Relaxed structures from a DFT study of Au on Cu's site at the 1/2⟨110⟩ edge dislocation in Cu (Fm-3m)

They can include metastable forms and reference structures, such as a clean host or a free molecule. Learned potentials proposed many of the starting structures, and made any amorphous part.

The defect in the dipole's cell (AuCu743), relaxed in PBEsol with the first 502 atoms held:
744
Lattice="39.2928 0 0 0.0652 24.6673 2.1821 0 0 8.7284" pbc="T T T"
Cu 12.999 1.242 0.629
Cu 15.63 1.194 0.639
Cu 18.799 7.198 0.646
Cu 26.096 0.787 0.714
Cu 28.706 0.751 0.716
Cu 31.32 0.75 0.717
Cu 33.928 0.782 0.716
Cu 23.487 0.863 0.704
Cu 36.534 0.855 0.705
Cu 20.872 0.974 0.684
Cu 39.145 0.963 0.687
Cu 18.251 1.096 0.66
Cu 4.413 7.314 0.707
Cu 16.393 7.328 0.745
Cu 6.801 7.376 0.841
Cu 14.007 7.36 0.882
Cu 9.194 7.347 0.952
Cu 11.606 7.337 0.968
Cu 11.69 3.262 1.247
Cu 1.09 3.043 1.344
Cu 19.637 3.057 1.338
Cu 3.714 3.163 1.313
Cu 6.355 3.248 1.277
Cu 14.358 3.248 1.267
Cu 17.007 3.177 1.303
Cu 9.016 3.266 1.251
Cu 25.071 9.005 1.345
Cu 27.552 8.967 1.328
Cu 30.038 8.955 1.322
Cu 32.524 8.962 1.328
Cu 35.009 8.998 1.342
Cu 27.433 2.8 1.384
Cu 30.016 2.782 1.385
Cu 32.599 2.797 1.386
Cu 35.184 2.846 1.381
Cu 22.25 2.94 1.364
Cu 24.846 2.852 1.379
Cu 37.776 2.931 1.367
Cu 22.6 9.085 1.366
Cu 37.483 9.075 1.36
Cu 0.648 9.191 1.385
Cu 20.147 9.207 1.397
Cu 17.708 9.346 1.448
Cu 25.18 15.216 1.362
Cu 34.923 15.206 1.37
Cu 22.742 15.31 1.433
Cu 15.269 9.433 1.52
Cu 20.303 15.45 1.482
Cu 17.848 15.568 1.511
Cu 12.832 9.444 1.587
Cu 10.356 5.27 1.825
Cu 13.034 5.269 1.841
Cu 4.961 5.233 1.935
Cu 15.742 5.24 1.909
Cu 7.671 5.276 1.856
Cu 28.846 17.306 1.912
Cu 31.258 17.299 1.918
Cu 21.044 5.02 2.031
Cu 38.989 5.01 2.039
Cu 2.3 5.124 2.001
Cu 18.425 5.138 1.986
Cu 26.448 17.282 2.005
Cu 33.654 17.268 2.021
Cu 28.745 4.833 2.072
Cu 31.298 4.831 2.073
Cu 23.625 4.925 2.056
Cu 26.189 4.862 2.068
Cu 33.853 4.858 2.071
Cu 36.414 4.918 2.061
Cu 28.811 11.034 2.053
Cu 31.277 11.031 2.054
Cu 33.744 11.046 2.075
Cu 23.883 11.112 2.106
Cu 26.346 11.054 2.075
Cu 36.209 11.102 2.103
Cu 21.429 11.22 2.137
Cu 24.061 17.325 2.143
Cu 18.982 11.357 2.171
Cu 16.533 11.468 2.212
Cu 21.652 17.459 2.234
Cu 27.432 23.404 2.246
Cu 30.076 23.39 2.249
Cu 32.718 23.4 2.246
Cu 24.803 23.457 2.235
Cu 35.344 23.451 2.234
Cu 22.181 23.559 2.213
Cu 19.561 23.681 2.189
Cu 16.947 23.789 2.17
Cu 19.193 17.585 2.266
Cu 14.316 1.224 2.814
Cu 16.941 1.15 2.831
Cu 24.998 6.94 2.784
Cu 27.512 6.899 2.781
Cu 30.03 6.886 2.78
Cu 32.547 6.896 2.782
Cu 35.064 6.934 2.784
Cu 22.495 7.017 2.787
Cu 37.572 7.008 2.784
Cu 0.765 7.115 2.794
Cu 20.02 7.13 2.805
Cu 3.209 7.248 2.841
Cu 25.143 13.148 2.826
Cu 27.597 13.119 2.782
Cu 30.048 13.114 2.764
Cu 32.5 13.112 2.784
Cu 34.956 13.138 2.828
Cu 30.013 0.746 2.898
Cu 24.791 0.82 2.893
Cu 27.4 0.765 2.898
Cu 32.625 0.761 2.899
Cu 35.231 0.814 2.894
Cu 22.18 0.915 2.877
Cu 37.838 0.906 2.879
Cu 19.562 1.036 2.854
Cu 17.591 7.269 2.869
Cu 22.69 13.235 2.871
Cu 20.244 13.369 2.907
Cu 17.794 13.494 2.938
Cu 5.608 7.36 2.953
Cu 15.2 7.36 2.996
Cu 20.692 19.578 3.042
Cu 18.099 19.684 3.009
Cu 12.81 7.347 3.118
Cu 7.995 7.365 3.088
Cu 23.334 19.458 3.099
Cu 10.399 7.336 3.155
Cu 26.039 19.384 3.182
Cu 28.735 19.375 3.229
Cu 31.409 19.37 3.226
Cu 34.108 19.375 3.173
Cu 7.683 3.263 3.444
Cu 10.353 3.264 3.428
Cu 13.026 3.259 3.437
Cu 20.946 2.996 3.534
Cu 39.077 2.984 3.539
Cu 2.4 3.104 3.512
Cu 18.324 3.12 3.504
Cu 5.032 3.214 3.477
Cu 15.685 3.222 3.467
Cu 23.833 9.04 3.537
Cu 26.311 8.982 3.518
Cu 28.795 8.958 3.506
Cu 31.281 8.956 3.506
Cu 33.767 8.975 3.517
Cu 36.248 9.031 3.533
Cu 26.4 15.2 3.506
Cu 28.835 15.202 3.456
Cu 31.267 15.197 3.458
Cu 33.703 15.189 3.514
Cu 26.14 2.821 3.565
Cu 28.725 2.787 3.567
Cu 31.308 2.786 3.568
Cu 33.891 2.817 3.567
Cu 23.549 2.892 3.555
Cu 36.479 2.884 3.558
Cu 21.371 9.142 3.562
Cu 38.715 9.129 3.553
Cu 18.926 9.278 3.602
Cu 36.143 15.245 3.589
Cu 23.96 15.253 3.582
Cu 21.523 15.38 3.643
Cu 14.05 9.445 3.74
Cu 16.489 9.4 3.664
Cu 19.077 15.513 3.68
Cu 16.613 15.611 3.704
Cu 22.108 21.536 3.732
Cu 19.487 21.659 3.703
Cu 16.885 21.76 3.683
Cu 24.745 21.429 3.769
Cu 27.402 21.386 3.801
Cu 30.075 21.38 3.811
Cu 32.746 21.379 3.798
Cu 35.399 21.422 3.766
Cu 9.018 5.274 4.016
Cu 11.693 5.269 4.009
Cu 17.093 5.196 4.133
Cu 6.315 5.265 4.074
Cu 14.385 5.262 4.051
Cu 27.644 17.294 4.13
Cu 30.053 17.308 4.084
Cu 32.459 17.282 4.141
Cu 24.909 4.889 4.246
Cu 35.132 4.884 4.25
Cu 22.338 4.968 4.228
Cu 37.699 4.961 4.234
Cu 0.993 5.065 4.204
Cu 19.741 5.077 4.194
Cu 3.622 5.183 4.154
Cu 27.579 11.041 4.244
Cu 30.044 11.031 4.232
Cu 32.511 11.035 4.245
Cu 27.468 4.844 4.253
Cu 30.021 4.828 4.255
Cu 32.575 4.841 4.255
Cu 25.114 11.077 4.273
Cu 34.978 11.068 4.271
Cu 37.438 11.149 4.3
Cu 22.654 11.16 4.304
Cu 20.205 11.288 4.336
Cu 25.255 17.287 4.257
Cu 34.846 17.277 4.274
Cu 15.642 23.831 4.346
Cu 17.758 11.419 4.373
Cu 15.305 11.501 4.418
Cu 22.862 17.388 4.38
Cu 20.428 17.526 4.438
Cu 26.115 23.425 4.424
Cu 28.753 23.394 4.43
Cu 31.399 23.391 4.43
Cu 34.033 23.419 4.424
Cu 23.492 23.503 4.407
Cu 36.653 23.495 4.406
Cu 20.87 23.62 4.383
Cu 18.253 23.739 4.361
Cu 17.949 17.636 4.453
Cu 20.872 0.974 5.048
Cu 18.251 1.096 5.024
Cu 12.999 1.242 4.993
Cu 15.63 1.194 5.003
Cu 26.254 6.915 4.964
Cu 28.771 6.889 4.962
Cu 31.288 6.888 4.963
Cu 33.806 6.911 4.966
Cu 23.744 6.974 4.967
Cu 36.32 6.966 4.966
Cu 21.253 7.069 4.975
Cu 38.819 7.058 4.969
Cu 1.993 7.179 4.992
Cu 18.799 7.198 5.011
Cu 26.37 13.128 4.984
Cu 28.823 13.116 4.951
Cu 31.274 13.112 4.952
Cu 33.728 13.119 4.987
Cu 23.916 13.183 5.031
Cu 36.183 13.174 5.033
Cu 26.096 0.787 5.079
Cu 28.706 0.751 5.08
Cu 31.32 0.75 5.081
Cu 33.928 0.782 5.08
Cu 23.487 0.863 5.068
Cu 36.534 0.855 5.07
Cu 39.145 0.963 5.051
Cu 4.413 7.314 5.071
Cu 16.393 7.328 5.109
Cu 21.467 13.3 5.072
Cu 19.02 13.436 5.105
Cu 16.565 13.54 5.136
Cu 6.801 7.376 5.206
Cu 14.007 7.36 5.246
Cu 22.005 19.517 5.248
Cu 19.391 19.634 5.205
Cu 16.812 19.727 5.182
Cu 9.194 7.347 5.316
Cu 11.606 7.337 5.332
Cu 24.681 19.411 5.322
Cu 35.464 19.403 5.313
Cu 27.392 19.376 5.395
Cu 30.071 19.374 5.415
Cu 32.754 19.367 5.389
Cu 6.355 3.248 5.641
Cu 14.358 3.248 5.632
Cu 9.016 3.266 5.615
Cu 11.69 3.262 5.612
Cu 30.051 15.202 5.632
Cu 27.433 2.8 5.749
Cu 35.184 2.846 5.746
Cu 22.25 2.94 5.728
Cu 24.846 2.852 5.743
Cu 37.776 2.931 5.731
Cu 1.09 3.043 5.708
Cu 19.637 3.057 5.702
Cu 3.714 3.163 5.677
Cu 17.007 3.177 5.668
Cu 25.071 9.005 5.709
Cu 27.552 8.967 5.693
Cu 30.038 8.955 5.686
Cu 32.524 8.962 5.692
Cu 35.009 8.998 5.707
Cu 22.6 9.085 5.73
Cu 37.483 9.075 5.724
Cu 25.18 15.216 5.727
Cu 27.619 15.199 5.657
Cu 32.484 15.189 5.662
Cu 34.923 15.206 5.734
Cu 30.016 2.782 5.75
Cu 32.599 2.797 5.75
Cu 0.648 9.191 5.75
Cu 20.147 9.207 5.761
Cu 17.708 9.346 5.812
Cu 22.742 15.31 5.798
Cu 20.303 15.45 5.846
Cu 15.269 9.433 5.884
Cu 17.848 15.568 5.875
Cu 23.424 21.477 5.933
Cu 20.795 21.598 5.898
Cu 18.184 21.713 5.874
Cu 12.832 9.444 5.951
Cu 26.071 21.399 5.969
Cu 28.737 21.382 5.991
Cu 31.411 21.378 5.99
Cu 34.075 21.391 5.966
Cu 7.671 5.276 6.22
Cu 10.356 5.27 6.189
Cu 13.034 5.268 6.205
Cu 18.425 5.138 6.35
Cu 4.961 5.233 6.299
Cu 15.742 5.24 6.273
Cu 28.846 17.306 6.276
Cu 31.258 17.299 6.282
Cu 28.745 4.833 6.436
Cu 31.298 4.831 6.437
Cu 23.625 4.925 6.421
Cu 26.189 4.862 6.432
Cu 33.853 4.858 6.435
Cu 36.414 4.918 6.425
Cu 21.044 5.02 6.395
Cu 38.989 5.01 6.403
Cu 2.3 5.124 6.365
Cu 28.811 11.034 6.417
Cu 31.277 11.031 6.418
Cu 33.744 11.046 6.439
Cu 26.346 11.054 6.439
Cu 26.448 17.282 6.369
Cu 33.654 17.268 6.385
Cu 23.883 11.112 6.471
Cu 36.209 11.102 6.468
Cu 21.429 11.22 6.501
Cu 18.982 11.357 6.535
Cu 24.061 17.325 6.507
Cu 16.947 23.789 6.534
Cu 16.533 11.468 6.577
Cu 21.652 17.459 6.599
Cu 19.193 17.585 6.631
Cu 27.432 23.404 6.61
Cu 30.076 23.39 6.613
Cu 32.718 23.4 6.61
Cu 24.803 23.457 6.599
Cu 35.344 23.451 6.598
Cu 22.181 23.559 6.577
Cu 19.561 23.681 6.553
Cu 24.998 6.94 7.148
Cu 27.512 6.899 7.145
Cu 30.03 6.886 7.144
Cu 32.547 6.896 7.146
Cu 35.064 6.934 7.148
Cu 37.572 7.008 7.148
Cu 27.597 13.119 7.146
Cu 30.049 13.114 7.128
Cu 32.5 13.112 7.148
Cu 22.18 0.915 7.241
Cu 37.838 0.906 7.243
Cu 19.562 1.036 7.218
Cu 14.316 1.224 7.178
Cu 16.941 1.15 7.195
Cu 22.495 7.017 7.151
Cu 0.765 7.115 7.157
Cu 20.02 7.13 7.168
Cu 3.209 7.248 7.204
Cu 17.591 7.269 7.233
Cu 25.143 13.148 7.19
Cu 34.956 13.138 7.192
Cu 22.69 13.235 7.235
Cu 30.013 0.746 7.262
Cu 24.791 0.82 7.256
Cu 27.4 0.765 7.262
Cu 32.625 0.761 7.263
Cu 35.231 0.814 7.258
Cu 5.608 7.36 7.316
Cu 20.244 13.369 7.271
Cu 17.794 13.494 7.303
Cu 15.2 7.36 7.36
Cu 20.692 19.578 7.406
Cu 18.099 19.684 7.374
Cu 10.399 7.336 7.519
Cu 12.809 7.347 7.482
Cu 7.995 7.365 7.452
Cu 26.039 19.384 7.546
Cu 34.108 19.375 7.537
Cu 23.334 19.458 7.463
Cu 28.735 19.375 7.593
Cu 31.409 19.37 7.59
Cu 5.032 3.214 7.841
Cu 15.685 3.222 7.83
Cu 7.683 3.263 7.808
Cu 10.353 3.264 7.792
Cu 13.026 3.259 7.801
Cu 28.835 15.202 7.82
Cu 31.267 15.197 7.823
Cu 26.14 2.821 7.929
Cu 28.725 2.787 7.931
Cu 31.308 2.786 7.932
Cu 33.891 2.817 7.931
Cu 23.549 2.892 7.919
Cu 36.479 2.884 7.921
Cu 20.946 2.996 7.898
Cu 39.077 2.984 7.902
Cu 2.4 3.104 7.875
Cu 18.324 3.12 7.868
Cu 23.833 9.04 7.901
Cu 26.311 8.982 7.882
Cu 28.795 8.958 7.869
Cu 31.281 8.956 7.869
Cu 33.767 8.975 7.881
Cu 36.248 9.031 7.896
Cu 21.371 9.142 7.926
Cu 38.715 9.129 7.917
Cu 26.4 15.2 7.871
Cu 33.703 15.189 7.878
Cu 23.96 15.253 7.947
Cu 18.926 9.278 7.965
Cu 16.489 9.4 8.028
Cu 36.143 15.245 7.954
Cu 21.523 15.379 8.007
Cu 19.077 15.513 8.045
Cu 16.885 21.76 8.048
Cu 14.05 9.445 8.104
Cu 16.613 15.611 8.069
Cu 24.745 21.429 8.134
Cu 35.399 21.422 8.13
Cu 22.108 21.536 8.097
Cu 19.487 21.659 8.067
Cu 27.402 21.386 8.165
Cu 30.075 21.38 8.176
Cu 32.746 21.379 8.162
Cu 6.315 5.265 8.438
Cu 9.018 5.274 8.38
Cu 11.693 5.269 8.373
Cu 14.385 5.262 8.414
Cu 30.053 17.308 8.448
Cu 3.622 5.183 8.518
Cu 17.093 5.196 8.497
Cu 27.644 17.294 8.494
Cu 32.459 17.282 8.506
Cu 27.468 4.844 8.616
Cu 30.021 4.828 8.618
Cu 32.575 4.841 8.619
Cu 24.909 4.889 8.609
Cu 35.132 4.884 8.613
Cu 22.338 4.968 8.592
Cu 37.699 4.961 8.597
Cu 0.993 5.065 8.568
Cu 19.741 5.077 8.558
Cu 27.579 11.041 8.608
Cu 30.044 11.031 8.596
Cu 32.511 11.035 8.608
Cu 25.114 11.077 8.637
Cu 34.978 11.068 8.635
Cu 25.255 17.287 8.622
Cu 34.846 17.277 8.638
Cu 37.438 11.149 8.663
Cu 22.654 11.16 8.668
Cu 20.205 11.288 8.699
Cu 17.758 11.419 8.737
Cu 22.862 17.388 8.744
Cu 20.87 23.62 8.748
Cu 18.253 23.739 8.725
Cu 15.642 23.831 8.711
Cu 15.305 11.501 8.782
Cu 20.428 17.526 8.803
Cu 17.949 17.636 8.818
Cu 26.115 23.425 8.789
Cu 28.753 23.394 8.795
Cu 31.399 23.391 8.795
Cu 34.033 23.419 8.789
Cu 23.492 23.503 8.771
Cu 36.653 23.495 8.771
Cu 26.254 6.915 9.328
Cu 28.771 6.889 9.326
Cu 31.288 6.888 9.327
Cu 33.806 6.911 9.329
Cu 23.744 6.974 9.331
Cu 36.32 6.966 9.33
Cu 21.253 7.069 9.338
Cu 38.819 7.058 9.332
Cu 26.37 13.128 9.349
Cu 28.823 13.116 9.315
Cu 31.274 13.112 9.317
Cu 1.993 7.179 9.356
Cu 33.728 13.119 9.352
Cu 23.916 13.183 9.396
Cu 36.183 13.174 9.398
Cu 21.467 13.3 9.436
Cu 19.02 13.436 9.47
Cu 16.565 13.54 9.501
Cu 16.812 19.727 9.546
Cu 22.005 19.517 9.613
Cu 19.391 19.634 9.57
Cu 24.681 19.411 9.687
Cu 35.464 19.403 9.677
Cu 27.392 19.376 9.76
Cu 30.071 19.374 9.78
Cu 32.754 19.367 9.753
Cu 27.619 15.199 10.022
Cu 30.051 15.202 9.997
Cu 32.484 15.189 10.027
Cu 18.184 21.713 10.239
Cu 26.071 21.399 10.334
Cu 34.075 21.391 10.331
Cu 23.424 21.477 10.297
Cu 20.795 21.598 10.263
Cu 28.737 21.382 10.356
Cu 31.411 21.378 10.355
Cu 5.088 1.187 0.64
Cu 7.713 1.243 0.627
Cu 10.354 1.255 0.626
Cu 2.469 1.083 0.664
Cu 3.088 9.327 1.431
Cu 37.359 15.303 1.439
Cu 5.526 9.428 1.501
Cu 0.504 15.439 1.485
Cu 2.957 15.557 1.513
Cu 5.433 15.632 1.549
Cu 15.378 15.643 1.531
Cu 12.898 15.678 1.546
Cu 10.4 9.441 1.608
Cu 7.967 9.451 1.575
Cu 7.926 15.672 1.564
Cu 10.415 15.687 1.553
Cu 38.663 11.207 2.131
Cu 1.816 11.34 2.164
Cu 4.265 11.458 2.205
Cu 36.038 17.319 2.158
Cu 38.449 17.452 2.244
Cu 37.96 23.551 2.214
Cu 1.284 23.672 2.192
Cu 3.899 23.781 2.169
Cu 6.506 23.861 2.153
Cu 9.115 23.895 2.156
Cu 11.731 23.897 2.161
Cu 14.34 23.864 2.162
Cu 6.721 11.515 2.255
Cu 9.176 11.53 2.288
Cu 11.627 11.526 2.29
Cu 14.079 11.518 2.259
Cu 1.612 17.576 2.272
Cu 4.102 17.669 2.277
Cu 6.637 17.729 2.276
Cu 14.196 17.732 2.276
Cu 16.702 17.678 2.273
Cu 9.177 17.755 2.278
Cu 11.687 17.756 2.278
Cu 3.778 1.141 2.834
Cu 6.399 1.223 2.814
Cu 9.033 1.254 2.808
Cu 11.678 1.252 2.808
Cu 1.16 1.023 2.858
Cu 37.406 13.225 2.871
Cu 0.557 13.355 2.906
Cu 3.005 13.479 2.936
Cu 5.468 13.562 2.975
Cu 7.939 13.599 3.002
Cu 10.408 13.608 3.006
Cu 12.872 13.602 2.996
Cu 15.336 13.571 2.969
Cu 0.141 19.569 3.041
Cu 2.728 19.676 3.01
Cu 5.3 19.76 2.974
Cu 7.871 19.807 2.968
Cu 10.428 19.818 2.987
Cu 12.978 19.805 2.989
Cu 15.532 19.761 2.994
Cu 36.804 19.451 3.093
Cu 1.869 9.258 3.587
Cu 4.306 9.386 3.644
Cu 38.575 15.37 3.647
Cu 6.747 9.447 3.721
Cu 1.725 15.5 3.682
Cu 4.185 15.594 3.705
Cu 6.679 15.657 3.729
Cu 9.178 15.677 3.734
Cu 11.66 15.683 3.732
Cu 14.14 15.664 3.721
Cu 38.029 21.528 3.732
Cu 1.352 21.65 3.705
Cu 3.955 21.753 3.679
Cu 6.545 21.836 3.657
Cu 14.298 21.829 3.676
Cu 9.13 21.859 3.667
Cu 11.715 21.86 3.674
Cu 9.185 9.444 3.779
Cu 11.616 9.439 3.786
Cu 0.594 11.272 4.329
Cu 5.202 23.83 4.342
Cu 7.81 23.887 4.335
Cu 10.421 23.899 4.339
Cu 13.035 23.884 4.342
Cu 3.038 11.401 4.365
Cu 5.491 11.488 4.41
Cu 37.237 17.383 4.392
Cu 0.377 17.516 4.444
Cu 5.345 17.702 4.41
Cu 7.932 17.744 4.409
Cu 39.27 23.61 4.385
Cu 2.594 23.728 4.361
Cu 7.95 11.519 4.455
Cu 10.403 11.524 4.475
Cu 12.853 11.524 4.46
Cu 2.851 17.625 4.453
Cu 12.943 17.747 4.459
Cu 15.45 17.709 4.456
Cu 10.435 17.756 4.456
Cu 2.467 1.085 5.029
Cu 5.087 1.19 5.005
Cu 7.714 1.246 4.992
Cu 10.356 1.257 4.99
Cu 38.628 13.288 5.071
Cu 1.778 13.42 5.104
Cu 4.23 13.516 5.134
Cu 6.585 19.833 5.127
Cu 6.703 13.571 5.166
Cu 9.178 13.594 5.186
Cu 11.642 13.606 5.186
Cu 14.104 13.591 5.166
Cu 38.127 19.509 5.245
Cu 1.439 19.624 5.205
Cu 4.016 19.722 5.175
Cu 9.149 19.816 5.162
Cu 11.702 19.814 5.169
Cu 14.253 19.787 5.173
Cu 3.088 9.325 5.795
Cu 37.357 15.303 5.803
Cu 0.499 15.438 5.849
Cu 7.842 21.863 5.847
Cu 5.526 9.426 5.864
Cu 7.967 9.449 5.938
Cu 2.947 15.551 5.877
Cu 5.409 15.584 5.885
Cu 7.949 15.625 5.903
Cu 15.379 15.643 5.896
Cu 10.424 15.681 5.918
Cu 12.902 15.677 5.91
Cu 36.716 21.47 5.931
Cu 39.34 21.59 5.899
Cu 2.655 21.706 5.873
Cu 5.245 21.808 5.853
Cu 13.006 21.848 5.856
Cu 15.591 21.8 5.86
Cu 10.423 21.865 5.853
Cu 10.401 9.439 5.972
Cu 38.664 11.207 6.496
Cu 1.817 11.341 6.529
Cu 36.037 17.319 6.522
Cu 3.895 23.787 6.534
Cu 6.505 23.867 6.52
Cu 9.118 23.902 6.521
Cu 11.728 23.896 6.523
Cu 14.339 23.863 6.525
Cu 4.264 11.452 6.57
Cu 6.721 11.509 6.617
Cu 14.078 11.518 6.624
Cu 38.445 17.452 6.608
Cu 1.602 17.575 6.636
Cu 4.056 17.67 6.641
Au 6.638 17.735 6.642
Cu 14.198 17.732 6.64
Cu 16.703 17.677 6.637
Cu 9.223 17.756 6.642
Cu 11.696 17.756 6.642
Cu 37.962 23.55 6.577
Cu 1.286 23.671 6.555
Cu 9.177 11.523 6.653
Cu 11.626 11.527 6.655
Cu 1.158 1.025 7.223
Cu 3.777 1.141 7.199
Cu 6.399 1.224 7.179
Cu 9.033 1.255 7.173
Cu 11.68 1.254 7.174
Cu 37.407 13.226 7.235
Cu 0.559 13.357 7.271
Cu 3.009 13.482 7.303
Cu 5.468 13.55 7.338
Cu 15.335 13.572 7.334
Cu 7.94 13.586 7.365
Cu 10.405 13.61 7.373
Cu 12.87 13.604 7.361
Cu 0.137 19.569 7.406
Cu 2.716 19.682 7.374
Cu 5.264 19.806 7.37
Cu 10.438 19.825 7.351
Cu 12.982 19.806 7.354
Cu 15.533 19.761 7.358
Cu 7.905 19.86 7.364
Cu 36.803 19.451 7.456
Cu 1.87 9.259 7.952
Cu 4.306 9.386 8.01
Cu 38.577 15.371 8.012
Cu 1.729 15.504 8.048
Cu 3.94 21.769 8.05
Cu 6.544 21.841 8.034
Cu 14.3 21.829 8.04
Cu 9.144 21.878 8.038
Cu 11.72 21.864 8.039
Cu 6.747 9.447 8.086
Cu 9.185 9.445 8.144
Cu 4.194 15.602 8.075
Cu 6.68 15.611 8.126
Cu 9.17 15.684 8.104
Cu 11.656 15.687 8.098
Cu 14.138 15.665 8.086
Cu 38.028 21.529 8.097
Cu 1.347 21.653 8.07
Cu 11.616 9.441 8.151
Cu 0.595 11.273 8.694
Cu 3.041 11.405 8.731
Cu 39.268 23.612 8.749
Cu 2.588 23.734 8.729
Cu 5.2 23.832 8.707
Cu 7.811 23.889 8.701
Cu 10.427 23.906 8.707
Cu 13.036 23.885 8.707
Cu 5.492 11.491 8.777
Cu 7.949 11.522 8.822
Cu 10.401 11.529 8.841
Cu 12.851 11.525 8.825
Cu 37.237 17.383 8.757
Cu 0.377 17.518 8.81
Cu 2.85 17.629 8.826
Cu 12.943 17.748 8.824
Cu 15.45 17.709 8.821
Cu 10.436 17.761 8.829
Cu 5.343 17.706 8.873
Cu 7.932 17.748 8.874
Cu 38.63 13.289 9.436
Cu 1.783 13.423 9.468
Cu 4.239 13.531 9.502
Cu 6.703 13.577 9.542
Cu 14.103 13.592 9.53
Cu 4.004 19.727 9.548
Cu 6.587 19.788 9.526
Cu 9.16 19.823 9.534
Cu 11.706 19.817 9.535
Cu 14.255 19.788 9.538
Cu 9.171 13.609 9.553
Cu 11.638 13.609 9.551
Cu 38.125 19.51 9.61
Cu 1.434 19.627 9.571
Cu 2.649 21.708 10.241
Cu 5.248 21.796 10.213
Cu 7.84 21.85 10.208
Cu 15.592 21.8 10.225
Cu 10.429 21.868 10.221
Cu 13.009 21.85 10.222
Cu 36.715 21.471 10.295
Cu 39.337 21.591 10.265
